Relaxed surfaces of BaRuO3 (P63/mmc)

Miller indices refer to the conventional cell with roughly a = 5.8 Å, c = 19.4 Å. A slab's termination, or an adsorbate's site, needn't be the most stable one. Unless it was free, the lattice is the bulk crystal's, which may come from another functional.

A (20-21) slab (40 Ba, 120 O and 40 Ru atoms, net moment 12.3 μB), relaxed in r2SCAN with the first 96 atoms held:
200
Lattice="5.7601 0 0 2.8801 39.3773 0 0 0 30.0261" pbc="T T F"
O 5.76 4.225 12.125
Ba 5.76 16.467 12.119
Ba 2.88 4.211 12.23
Ru 2.88 29.922 12.161
O 4.22 36.311 12.197
O 7.301 36.311 12.197
O 4.412 23.893 12.282
O 7.108 23.893 12.282
Ru 2.88 32.448 12.483
Ru 5.76 20.025 12.573
Ba 2.88 9.054 12.848
O 5.76 9.054 12.848
O 4.32 28.743 12.848
O 7.2 28.743 12.848
Ru 2.88 34.936 12.801
Ru 5.76 22.551 12.896
Ru 2.88 37.461 13.123
Ru 5.76 25.039 13.213
O 4.228 33.593 13.414
O 7.292 33.593 13.414
Ba 2.88 13.898 13.467
O 4.421 21.175 13.5
O 7.1 21.175 13.5
Ru 5.76 27.564 13.536
Ba 5.76 1.642 13.578
O 5.76 13.884 13.572
O 2.88 1.465 13.672
O 2.88 30.975 13.854
O 1.34 11.264 14.027
O 4.421 11.264 14.027
Ba 5.76 31.122 13.99
Ba 2.88 18.741 14.085
O 5.76 18.741 14.085
O 4.421 26.218 14.144
O 7.1 26.218 14.144
O 4.32 38.429 14.085
O 7.2 38.429 14.085
Ba 5.76 6.359 14.18
O 2.88 6.507 14.316
O 2.88 36.017 14.498
Ru 5.76 9.917 14.635
O 5.76 23.597 14.599
Ba 5.76 35.839 14.593
O 1.34 16.306 14.671
O 4.421 16.306 14.671
Ba 2.88 23.584 14.704
O 1.532 3.889 14.756
O 4.228 3.889 14.756
Ru 2.88 0.02 15.047
Ru 5.76 12.443 14.957
O 1.44 8.738 15.322
O 4.32 8.738 15.322
Ru 5.76 14.931 15.275
Ba 2.88 28.427 15.322
O 5.76 28.427 15.322
Ru 2.88 2.546 15.37
Ru 5.76 17.457 15.598
Ru 2.88 5.034 15.687
O 1.348 13.588 15.888
O 4.412 13.588 15.888
Ba 2.88 33.27 15.941
O 1.54 1.171 15.974
O 4.22 1.171 15.974
Ru 2.88 7.56 16.01
O 5.76 33.257 16.046
O 2.88 20.837 16.146
Ba 5.76 21.015 16.052
O 5.76 10.97 16.329
Ba 2.88 11.118 16.464
O 4.421 30.636 16.501
O 7.1 30.636 16.501
O 1.54 6.213 16.618
O 4.22 6.213 16.618
O 1.44 18.425 16.559
O 4.32 18.425 16.559
Ba 2.88 38.113 16.559
O 5.76 38.113 16.559
Ba 5.76 25.732 16.654
O 2.88 25.88 16.79
O 5.76 16.012 16.972
O 2.88 3.593 17.073
Ba 2.88 15.835 17.067
Ru 5.76 29.29 17.109
O 4.421 35.679 17.145
O 7.1 35.679 17.145
Ba 5.76 3.579 17.178
O 4.228 23.261 17.23
O 7.292 23.261 17.23
Ru 5.76 31.816 17.431
Ru 2.88 19.393 17.521
Ru 5.76 34.304 17.749
O 2.88 8.422 17.796
Ba 5.76 8.422 17.796
Ru 2.88 21.919 17.844
O 4.32 28.111 17.796
O 7.2 28.111 17.796
O 2.897 9.429 8.146
Ba 5.776 9.819 8.186
O 2.884 14.523 8.599
Ba 5.764 14.422 8.715
O 5.572 2.095 8.755
Ba 2.865 2.344 8.858
O 1.486 11.868 8.994
O 4.293 11.876 8.994
O 5.791 7.252 9.308
O 6.941 39.162 9.338
Ba 2.909 7.01 9.425
Ba 5.762 19.186 9.358
O 2.882 19.599 9.429
O 1.485 17.013 9.63
O 4.28 17.014 9.632
Ru 2.893 10.563 9.654
O 1.411 4.504 9.777
O 4.39 4.571 9.801
Ru 2.887 13.006 9.878
Ru 5.467 0.625 10.144
Ru 2.882 15.69 10.2
Ru 5.783 3.202 10.378
O 1.431 9.451 10.463
O 4.362 9.459 10.459
Ru 2.882 18.114 10.594
O 2.88 28.869 10.564
Ba 5.76 29.271 10.63
Ru 5.769 5.675 10.672
O 1.591 14.253 10.803
O 4.177 14.258 10.803
O 1.345 1.707 10.882
O 4.38 1.923 11.066
Ru 5.771 8.202 11.077
O 5.759 21.413 11.149
O 2.881 33.844 11.121
Ba 2.879 21.607 11.302
Ba 5.764 34.029 11.268
O 2.889 11.676 11.354
O 1.342 6.815 11.642
Ba 5.767 11.725 11.591
O 4.265 31.244 11.591
O 7.255 31.245 11.591
O 4.435 6.84 11.658
O 1.414 18.982 11.651
O 4.352 18.98 11.655
Ba 5.706 38.693 11.709
O 2.866 38.81 11.691
O 5.762 26.56 11.823
Ba 2.881 26.425 11.885
O 2.883 16.614 11.958
Ru 2.879 24.4 18.211
Ru 5.758 36.838 18.15
Ba 5.789 13.19 18.335
O 4.36 32.978 18.311
O 7.161 32.978 18.311
O 1.522 20.562 18.382
O 4.245 20.573 18.393
Ru 2.88 26.909 18.381
O 5.757 0.843 18.52
Ba 2.873 0.944 18.513
O 2.996 13.286 18.529
Ba 2.88 30.555 18.691
O 5.76 30.383 18.776
O 1.58 10.656 19.019
O 4.251 10.667 19.045
O 2.862 18.092 18.996
Ba 5.703 18.218 18.952
O 4.209 25.559 19.049
O 7.31 25.557 19.046
Ba 2.898 5.829 19.121
O 4.248 37.717 19.052
O 7.268 37.711 19.069
O 5.786 5.908 19.166
Ba 2.881 35.188 19.304
O 5.76 35.363 19.448
O 2.876 22.935 19.537
Ba 5.761 23.193 19.459
O 1.544 15.553 19.57
O 1.332 3.248 19.698
O 4.449 3.276 19.698
Ru 2.903 9.275 19.674
O 4.234 15.826 19.765
Ru 2.873 38.854 19.87
Ru 2.932 11.848 19.962
Ru 5.76 1.847 20.291
O 1.391 8.194 20.33
O 4.411 8.187 20.317
Ru 2.949 14.3 20.268
Ru 2.587 16.873 20.499
Ru 5.779 4.485 20.62
O 1.352 0.554 20.837
O 4.389 0.582 20.826
Ru 5.781 6.884 20.824
O 1.528 12.94 20.807
O 4.346 13.013 20.861
Ba 5.826 10.569 21.216
O 2.943 10.377 21.307
O 6.909 17.677 21.298
O 1.392 5.569 21.468
O 4.414 5.587 21.477
Ba 5.762 15.161 21.783
O 5.769 2.984 21.906
Ba 2.891 3.064 21.855
O 2.704 15.42 21.891

A (11-25) slab (40 Ba, 120 O and 40 Ru atoms, net moment 11 μB), relaxed in r2SCAN with the first 78 atoms held:
200
Lattice="9.9768 0 0 4.9884 24.265 0 0 0 28.3876" pbc="T T F"
Ru 8.314 13.139 12.043
O 12.418 20.558 12.032
O 4.883 8.371 12.106
Ba 9.977 8.371 12.106
Ru 8.314 3.603 12.169
O 7.43 20.449 12.18
O 9.087 11.331 12.374
Ba 8.314 23.272 12.358
O 4.099 11.211 12.536
Ru 6.651 18.639 12.521
O 13.186 23.404 12.455
O 2.494 1.877 12.685
O 7.483 1.877 12.685
Ba 4.988 14.01 12.685
O 9.977 14.01 12.685
O 5.878 16.808 12.835
O 6.767 4.616 12.916
Ru 3.326 9.38 12.85
Ba 1.663 4.748 13.013
O 10.866 16.689 12.997
Ru 6.651 0.152 13.202
O 2.547 7.571 13.191
O 7.536 7.462 13.339
Ru 11.64 14.881 13.328
O 5.094 19.649 13.265
Ba 9.977 19.649 13.265
Ba 6.651 10.285 13.517
O 10.866 22.609 13.533
O 11.756 10.417 13.614
Ru 8.314 5.652 13.68
O 5.878 22.489 13.695
O 4.988 1.023 13.845
Ba 9.977 1.023 13.845
O 7.483 13.155 13.845
O 12.471 13.155 13.845
O 9.087 3.821 13.994
Ru 6.651 20.658 14.009
O 13.186 15.894 14.075
O 4.099 3.702 14.156
Ba 8.314 16.026 14.172
Ba 4.988 6.662 14.424
O 9.871 6.662 14.424
Ru 3.326 11.43 14.361
O 7.43 18.849 14.35
Ru 3.326 1.894 14.487
O 12.418 18.74 14.498
O 4.099 9.622 14.692
Ba 13.302 21.562 14.676
Ru 11.64 16.93 14.839
O 8.198 21.694 14.773
O 9.087 9.502 14.854
O 2.494 0.168 15.004
O 7.483 0.168 15.004
O 4.988 12.301 15.004
Ba 9.977 12.301 15.004
O 1.779 2.907 15.234
Ru 8.314 7.671 15.168
O 10.866 15.099 15.153
Ba 6.651 3.039 15.331
O 5.878 14.98 15.315
O 7.536 5.862 15.509
Ru 6.651 22.708 15.52
Ru 6.651 13.172 15.646
Ba 4.988 17.94 15.583
O 10.083 17.94 15.583
O 2.547 5.753 15.657
Ba 11.64 8.575 15.835
O 6.767 8.707 15.932
O 5.878 20.899 15.851
Ru 3.326 3.943 15.998
O 10.866 20.78 16.013
O 2.494 11.446 16.163
O 7.483 11.446 16.163
O 4.988 23.579 16.163
Ba 9.977 23.579 16.163
O 4.099 2.112 16.312
Ru 11.64 18.949 16.327
O 8.198 14.185 16.393
O 9.234 7.92 7.839
O 4.124 14.467 7.907
O 3.226 10.975 8.032
O 10.071 17.331 8.131
O 2.262 5.421 8.195
Ru 3.191 12.743 8.256
Ba 4.827 17.401 8.428
Ba 1.843 8.243 8.486
O 10.784 19.982 8.463
O 7.309 10.735 8.707
Ru 8.408 9.146 8.818
O 11.728 13.831 8.845
Ru 11.481 18.188 8.809
O 0.841 1.52 9.083
Ba 6.669 13.719 9.087
O 7.258 16.374 9.182
O 6.798 22.304 9.219
O 4.83 4.468 9.339
Ba 10.099 4.388 9.393
O 12.544 16.558 9.36
O 13.188 19.286 9.397
Ru 6.784 24.074 9.43
O 4.078 7.165 9.528
Ru 3.273 5.301 9.72
Ru 3.307 14.752 9.695
Ba 8.467 19.56 9.682
O 9.936 9.797 9.84
O 12.515 22.213 9.937
O 3.215 0.928 9.986
O 4.153 12.851 9.967
Ba 5.013 10.241 10.102
O 9.024 12.862 10.239
Ru 11.697 20.38 10.163
Ba 8.253 0.765 10.253
O 7.598 3.452 10.397
O 4.941 15.643 10.449
Ba 9.964 15.711 10.37
O 2.332 3.716 10.54
Ru 8.303 10.949 10.47
O 1.67 6.513 10.607
O 7.551 9.042 10.58
O 5.89 18.422 10.607
O 10.881 18.531 10.6
Ba 6.488 6.267 10.735
Ru 1.647 1.813 10.858
O 2.555 9.239 10.948
Ru 6.645 16.571 10.967
O 10.081 21.318 10.962
Ba 4.885 21.394 11.1
O 5.824 24.147 11.135
Ba 11.536 12.023 11.27
O 6.801 12.069 11.266
O 5.866 0.005 11.398
Ru 3.286 7.411 11.355
Ba 4.934 2.79 11.476
O 12.437 14.734 11.508
O 7.463 14.853 11.502
O 9.962 2.644 11.595
O 4.054 5.641 11.701
O 8.199 17.601 11.69
Ru 11.617 22.388 11.664
O 9.061 5.424 11.76
Ba 13.284 17.742 11.934
Ba 3.283 14.274 16.367
O 9.011 2.015 16.488
O 4.855 5.048 16.735
O 12.417 17.131 16.735
Ba 10.118 5.008 16.76
Ru 8.319 9.729 16.774
Ru 8.262 0.205 16.86
O 7.371 16.982 16.912
Ba 8.339 19.786 16.915
O 9.041 7.88 17.021
Ru 6.613 15.126 17.13
O 13.098 20.06 17.134
Ba 5.024 10.589 17.172
O 4.218 7.915 17.254
O 10.012 10.649 17.266
O 7.603 22.411 17.292
O 12.445 22.79 17.397
O 6.792 1.332 17.506
O 5.853 13.281 17.546
Ru 3.35 6.045 17.586
O 10.914 13.349 17.643
Ba 1.549 1.329 17.717
O 2.67 4.151 17.802
O 5.072 16.243 17.892
Ba 9.813 16.238 17.922
Ru 11.437 21.16 17.861
Ba 6.642 6.76 18.004
Ru 11.68 11.529 18.047
O 10.798 19.243 18.106
Ru 8.413 2.553 18.274
O 7.275 4.032 18.259
Ba 4.964 21.887 18.292
O 1.678 6.816 18.363
O 7.41 9.888 18.391
O 5.776 19.146 18.386
O 9.095 0.584 18.525
O 3.931 0.28 18.646
Ba 4.976 2.646 18.721
O 2.495 9.838 18.652
Ba 8.469 12.491 18.683
O 3.186 12.682 18.74
O 9.958 21.964 18.669
Ru 3.026 8.092 18.772
Ru 6.592 17.258 18.775
O 9.959 3.254 18.855
O 7.256 15.368 18.958
Ru 8.204 22.859 19.042
Ba 13.26 17.96 19.074
O 4.058 6.488 19.339
Ru 11.484 13.85 19.443
O 12.559 15.427 19.528
O 8.245 17.98 19.626
O 6.623 23.577 19.56
O 10.818 11.929 19.69
Ba 4.862 14.338 19.805
O 7.457 21.052 19.818
Ru 6.961 19.318 19.925
O 9.907 14.513 19.999
O 5.82 17.739 20.489

A (11-25) slab (40 Ba, 120 O and 40 Ru atoms, net moment 15.6 μB), relaxed in r2SCAN with the first 78 atoms held:
200
Lattice="9.9768 0 0 4.9884 24.265 0 0 0 28.5493" pbc="T T F"
O 2.547 9.171 12.03
Ru 6.651 16.59 12.019
O 0.889 0.053 12.225
Ba 11.64 11.994 12.209
O 6.767 12.126 12.306
Ru 3.326 7.362 12.371
O 10.866 24.199 12.387
Ba 4.988 2.732 12.536
O 9.977 2.732 12.536
O 7.483 14.864 12.536
O 12.471 14.864 12.536
O 4.099 5.53 12.685
Ru 11.64 22.367 12.701
O 9.087 5.411 12.847
O 8.198 17.603 12.766
Ba 13.302 17.735 12.864
O 12.418 20.558 13.042
O 4.883 8.371 13.116
Ba 9.977 8.371 13.116
Ru 8.314 13.139 13.053
Ru 8.314 3.603 13.178
O 7.43 20.449 13.189
O 9.087 11.331 13.384
Ba 8.314 23.272 13.368
O 4.099 11.211 13.546
Ru 6.651 18.639 13.53
O 13.186 23.404 13.465
O 2.494 1.877 13.695
O 7.483 1.877 13.695
Ba 4.988 14.01 13.695
O 9.977 14.01 13.695
O 5.878 16.808 13.845
O 6.767 4.616 13.925
Ru 3.326 9.38 13.86
Ba 1.663 4.748 14.023
O 10.866 16.689 14.006
Ru 6.651 0.152 14.212
O 2.547 7.571 14.201
O 7.536 7.462 14.348
Ru 11.64 14.881 14.337
O 5.094 19.649 14.275
Ba 9.977 19.649 14.275
Ba 6.651 10.285 14.527
O 10.866 22.609 14.543
O 11.756 10.417 14.624
Ru 8.314 5.652 14.689
O 5.878 22.489 14.705
O 4.988 1.023 14.854
Ba 9.977 1.023 14.854
O 7.483 13.155 14.854
O 12.471 13.155 14.854
O 9.087 3.821 15.004
Ru 6.651 20.658 15.019
O 13.186 15.894 15.084
O 4.099 3.702 15.165
Ba 8.314 16.026 15.182
Ba 4.988 6.662 15.434
O 9.871 6.662 15.434
Ru 3.326 11.43 15.371
O 7.43 18.849 15.36
Ru 3.326 1.894 15.496
O 12.418 18.74 15.507
O 4.099 9.622 15.702
Ba 13.302 21.562 15.686
Ru 11.64 16.93 15.848
O 8.198 21.694 15.783
O 9.087 9.502 15.864
O 2.494 0.168 16.013
O 7.483 0.168 16.013
O 4.988 12.301 16.013
Ba 9.977 12.301 16.013
O 1.779 2.907 16.243
Ru 8.314 7.671 16.178
O 10.866 15.099 16.163
Ba 6.651 3.039 16.341
O 5.878 14.98 16.324
O 7.536 5.862 16.519
Ru 6.651 22.708 16.53
O 9.739 6.058 8.051
O 9.088 8.717 8.347
O 7.445 23.596 8.55
Ru 8.295 6.896 8.707
O 6.513 20.14 8.796
O 3.406 11.055 8.894
O 4.204 14.469 8.876
Ba 3.258 2.525 8.988
O 8.279 2.714 9.03
Ru 6.511 21.924 9.001
O 2.402 5.106 9.172
Ru 3.294 12.774 9.231
O 7.308 5.285 9.252
Ba 11.503 7.848 9.281
Ba 5.193 17.658 9.319
O 10.847 19.934 9.432
O 6.793 8.116 9.474
O 5.075 23.061 9.477
Ru 6.739 3.447 9.618
O 5.802 1.746 9.652
O 7.41 10.948 9.788
O 11.795 13.787 9.884
Ru 11.794 18.238 9.881
Ru 8.297 9.178 10.042
O 12.51 16.506 10.015
Ba 9.992 23.39 9.953
O 0.951 1.604 10.114
Ba 6.69 13.717 10.104
O 4.859 4.254 10.172
O 7.422 16.487 10.23
Ba 9.968 4.45 10.257
O 13.294 19.36 10.286
Ru 6.654 23.971 10.323
O 9.054 7.315 10.441
O 4.023 7.118 10.514
Ru 3.354 14.806 10.651
Ba 8.382 19.503 10.75
O 7.542 22.101 10.66
Ru 3.319 5.281 10.791
Ba 5.08 9.926 10.828
Ba 8.411 0.78 10.948
O 9.914 10.073 10.862
O 12.376 22.21 10.885
O 4.148 12.925 11.001
O 3.187 0.756 11.157
O 9.1 13.02 11.235
Ru 11.672 20.343 11.154
O 7.25 3.527 11.442
O 2.502 3.58 11.428
O 4.961 15.768 11.376
Ru 8.354 11.128 11.529
Ba 9.965 15.676 11.501
O 10.813 18.426 11.532
O 1.78 6.358 11.576
O 5.877 18.426 11.648
Ba 6.575 6.403 11.68
Ru 1.655 1.85 11.933
O 7.553 9.33 11.921
O 10.095 21.329 11.951
Ba 4.926 21.557 12.106
Ba 4.922 17.732 16.439
Ru 6.65 13.183 16.617
O 10.091 17.959 16.599
O 2.61 5.678 16.744
Ba 11.576 8.615 16.884
O 5.879 20.876 16.9
Ru 3.365 3.831 16.981
O 6.786 8.698 16.968
O 10.806 20.863 17.014
Ba 9.946 23.597 17.03
O 7.519 11.464 17.134
O 12.255 11.619 17.111
O 4.923 23.504 17.173
O 4.138 1.983 17.397
O 8.178 14.282 17.393
Ru 11.664 18.956 17.392
O 9.064 2.044 17.484
Ba 3.424 14.243 17.604
O 4.918 4.898 17.715
Ru 8.335 9.755 17.747
O 12.375 17.089 17.667
Ba 8.363 19.796 17.802
Ru 8.25 0.219 17.904
O 7.537 17.203 17.896
Ba 10.129 5.175 18.008
O 9.048 7.915 18.046
O 4.183 7.801 18.097
Ru 6.653 15.328 18.229
Ba 4.993 10.603 18.315
O 13.269 19.978 18.252
O 7.412 22.794 18.321
O 9.894 10.749 18.374
O 5.944 13.434 18.442
Ba 1.598 1.308 18.456
Ru 3.415 5.984 18.562
Ba 9.995 15.914 18.597
O 12.409 22.817 18.559
O 6.798 1.374 18.686
Ru 11.746 21.064 18.691
O 2.711 4.111 18.82
Ru 11.762 11.56 18.933
O 10.798 13.249 18.944
O 5.07 16.239 19.078
O 10.824 19.346 19.114
O 1.849 6.949 19.226
O 2.434 9.727 19.212
Ba 5.145 21.703 19.222
Ru 8.533 2.38 19.273
O 7.582 4.007 19.304
Ba 6.659 7.294 19.28
O 7.412 9.925 19.385
O 3.304 12.318 19.548
O 9.223 0.497 19.591
Ba 8.267 12.498 19.559
Ru 6.503 17.375 19.554
Ba 5.141 3.363 19.736
O 10.09 3.117 19.843
Ru 3.427 8.085 19.844
O 6.5 19.153 19.766
O 7.449 15.702 19.997
O 4.364 6.249 20.249
O 4.691 9.037 20.651

A (11-24) slab (40 Ba, 120 O and 40 Ru atoms, net moment 7.1 μB), relaxed in r2SCAN with the first 64 atoms held:
200
Lattice="9.9768 0 0 0 22.6746 0 0 0 28.2032" pbc="T T F"
Ru 1.663 1.662 12.224
Ru 8.314 12.999 12.224
Ru 6.651 7.479 12.311
Ru 3.326 18.816 12.311
O 9.087 11.21 12.724
O 0.889 22.547 12.724
O 5.878 5.714 12.826
O 4.099 17.051 12.826
O 0.106 2.742 12.861
Ba 4.988 2.742 12.861
Ba 0 8.411 12.861
O 4.988 8.411 12.861
O 4.099 11.108 12.897
Ba 4.988 14.079 12.861
O 9.871 14.079 12.861
Ba 0 19.748 12.861
O 4.988 19.748 12.861
O 5.878 22.445 12.897
O 0.889 5.612 12.999
O 9.087 16.949 12.999
Ru 3.326 9.343 13.411
Ru 6.651 20.68 13.411
Ru 1.663 3.822 13.498
Ru 8.314 15.16 13.498
O 2.441 2.057 14.023
O 7.536 13.394 14.023
Ba 8.314 4.79 14.069
O 2.494 7.679 14.102
O 7.483 7.679 14.102
O 1.779 10.427 14.051
Ba 6.651 10.568 14.134
Ba 1.663 16.127 14.069
O 2.494 19.016 14.102
O 7.483 19.016 14.102
O 8.198 21.764 14.051
Ba 3.326 21.906 14.134
O 7.43 1.964 14.181
O 3.21 4.931 14.153
O 2.547 13.301 14.181
O 6.767 16.269 14.153
Ru 6.651 0.199 14.705
Ru 3.326 11.536 14.705
Ru 1.663 6.015 14.792
Ru 8.314 17.353 14.792
O 4.099 9.746 15.204
O 5.878 21.084 15.204
Ba 0 1.279 15.342
O 5.094 1.279 15.342
O 0.889 4.251 15.306
O 0 6.948 15.342
Ba 4.988 6.948 15.342
Ba 0 12.616 15.342
O 4.883 12.616 15.342
O 9.087 15.588 15.306
O 0 18.285 15.342
Ba 4.988 18.285 15.342
O 9.087 9.644 15.377
O 0.889 20.982 15.377
O 5.878 4.149 15.479
O 4.099 15.486 15.479
Ru 8.314 7.88 15.892
Ru 1.663 19.217 15.892
Ru 6.651 2.359 15.979
Ru 3.326 13.696 15.979
O 5.463 22.429 7.729
O 4.617 11.141 7.774
O 5.723 2.582 8.014
O 0.011 5.901 7.977
O 4.258 13.959 7.993
O 0.781 8.569 8.138
O 9.103 19.733 8.08
Ba 0.126 11.284 8.239
Ba 9.826 22.627 8.273
Ru 6.53 0.863 8.546
Ru 3.479 12.236 8.526
Ru 1.501 6.682 8.62
O 8.085 16.267 8.556
Ru 8.124 18.053 8.582
O 1.783 13.311 8.933
O 8.206 1.97 8.97
O 6.726 19.228 9.041
O 2.303 5.066 9.064
Ba 8.275 7.661 9.153
O 3.143 7.823 9.215
O 7.633 10.395 9.171
O 2.355 21.723 9.17
Ba 3.43 2.606 9.29
O 7.421 4.899 9.307
Ba 6.534 13.79 9.322
O 2.494 16.273 9.295
Ba 1.69 19.094 9.286
O 2.388 10.648 9.37
O 7.644 21.978 9.435
Ru 3.258 14.446 9.636
Ru 6.707 3.078 9.663
Ru 1.699 8.918 9.846
Ru 8.314 20.181 9.827
O 9.126 18.269 10.24
O 0.902 1.22 10.331
O 5.902 1.317 10.31
O 0.861 7.099 10.346
Ba 4.991 9.845 10.343
O 9.063 12.568 10.334
O 4.09 12.699 10.295
O 5.198 4.164 10.432
Ba 9.892 4.269 10.417
O 4.777 15.543 10.381
Ba 4.994 21.247 10.374
O 5.9 7.205 10.511
O 0.026 9.851 10.49
O 4.087 18.557 10.511
O 0.038 21.066 10.463
Ba 0.06 15.656 10.568
Ru 8.284 10.777 10.901
Ru 1.694 22.116 10.904
Ru 6.675 5.383 11.028
Ru 3.3 16.737 11.015
O 3.209 0.572 11.526
O 7.457 3.572 11.482
Ba 3.414 6.232 11.486
O 6.759 11.925 11.528
O 2.526 14.919 11.465
O 2.524 9.048 11.631
Ba 6.552 17.643 11.634
O 7.47 20.308 11.631
Ba 8.318 0.726 11.74
O 2.453 3.425 11.682
O 8.259 6.466 11.654
O 7.459 9.192 11.724
Ba 1.663 12.055 11.725
O 7.525 14.774 11.657
O 1.706 17.802 11.671
O 2.525 20.536 11.715
Ba 3.402 3.401 16.536
O 7.46 6.18 16.493
Ba 1.701 9.053 16.5
O 2.548 11.95 16.547
Ba 6.564 14.736 16.496
O 2.521 17.509 16.486
O 3.273 20.269 16.534
Ba 8.342 20.365 16.455
O 7.416 0.608 16.581
O 2.451 6.206 16.627
O 6.736 8.959 16.552
O 7.515 17.584 16.623
O 2.398 0.452 16.733
O 8.192 3.462 16.658
O 7.594 11.808 16.747
O 1.788 14.803 16.667
Ru 8.331 9.989 17.165
Ru 1.672 21.296 17.166
Ru 3.337 15.907 17.348
Ru 6.636 4.586 17.356
Ba 4.854 22.478 17.621
Ba 9.948 5.483 17.667
Ba 0.035 16.798 17.651
O 5.898 2.781 17.803
O 4.955 5.545 17.76
O 9.082 8.185 17.77
O 9.87 11.197 17.81
O 4.079 14.121 17.816
O 5.001 16.96 17.753
O 0.922 19.496 17.789
O 0.101 22.462 17.839
O 4.01 8.233 17.87
Ba 5.133 11.245 17.884
O 5.89 19.754 17.933
O 0.752 2.73 18.028
O 9.182 14.154 17.988
Ru 3.253 6.476 18.476
Ru 6.678 17.915 18.466
Ru 1.644 0.919 18.566
Ru 8.358 12.322 18.551
Ba 8.259 1.965 18.897
O 7.687 10.461 18.946
Ba 1.704 13.169 18.885
O 2.411 16.269 18.944
Ba 3.44 18.761 18.876
O 7.571 4.884 18.952
Ba 6.466 7.536 18.973
O 1.776 7.707 19.038
O 2.43 21.738 18.962
O 8.323 19.087 19.061
O 2.469 4.823 19.217
O 6.68 13.176 19.237
O 7.461 16.239 19.203
O 3.294 1.795 19.254
Ru 1.931 3.096 19.525
O 2.409 10.54 19.508
Ru 8.001 14.51 19.48
Ru 3.466 8.957 19.598
Ru 6.791 20.129 19.602
Ba 0.122 9.51 19.888
Ba 0.069 21.064 19.954
O 7.437 21.789 19.987
O 4.128 7.059 20.055
O 5.056 9.663 20.068
O 9.079 12.999 20.236
O 5.842 18.542 20.156
O 0.887 1.499 20.26
